Crystal record: BaPt3B (P4mm)

BaPt3B was modelled from CaPt3B (P4mm; itself a constructed crystal) by replacing Ca by Ba.

Method
Structure relaxed by r2SCAN in our DFT code. Also run on that structure: RPA@r2SCAN (VASP). Relaxed separately: PBEsol (our DFT code) and the machine-learned potential PET-OMat-S.

Computing times, on virtual CPUs of a shared AMD EPYC server
Method | k-points | One run
r2SCAN (our DFT code) | 10×10×8 | 56 s on 1 CPU
PBEsol (our DFT code) | 10×10×8 | 65 s on 1 CPU
SCAN (VASP) | 10×10×8 | not given
TM (VASP) | 10×10×8 | not given
RPA@r2SCAN (VASP) | n/a | not given
PET-OMat-S | n/a | under 1 s on 1 CPU
One run is the wall time to compute the 5-atom cell from scratch, at fixed geometry with those k-points, plus any analysis of its bands, orbitals and charges, which differs between methods. The RPA's time for a cell covers about twenty starts of its program, on the primitive cell and several k-meshes, which count as one run.

The RPA's numerical error is about 5 meV per atom in a crystal with a clear gap and 15 in one without, or at times three times that, so it doesn't resolve smaller differences. The density of states is a broadened average over interpolated bands, and can be 20% or more from the value at the Fermi level itself.

Structure
The crystal is tetragonal, P4mm (No. 99), with a = 4.119 Å, c = 5.172 Å. Its sites are B 1b (1/2, 1/2, 0.694); Ba 1a (0, 0, 0.003); Pt 1b (1/2, 1/2, 0.111), 2c (0, 1/2, 0.514).

Properties
Formation energy (eV/atom): r2SCAN gives −0.537, PBEsol gives −0.472, RPA@r2SCAN gives −0.493, PET-OMat-S gives −0.447
Volume per atom (Å³): r2SCAN gives 17.55, PBEsol gives 17.00, PET-OMat-S gives 17.98
Bulk modulus (GPa): r2SCAN gives 140, PBEsol gives 153, PET-OMat-S gives 133
Density of states at E_F (states/eV per atom): r2SCAN gives 0.43, PBEsol gives 0.46
Shear modulus (GPa): r2SCAN gives 44, PBEsol gives 47, PET-OMat-S gives 43
Debye temperature from elasticity (K): r2SCAN gives 230, PBEsol gives 237, PET-OMat-S gives 228
Highest phonon at Γ (cm⁻¹): PBEsol gives 492, PET-OMat-S gives 471

It has no band gap in r2SCAN.

Stability
At 0 K, PBEsol finds no imaginary vibration at the zone centre.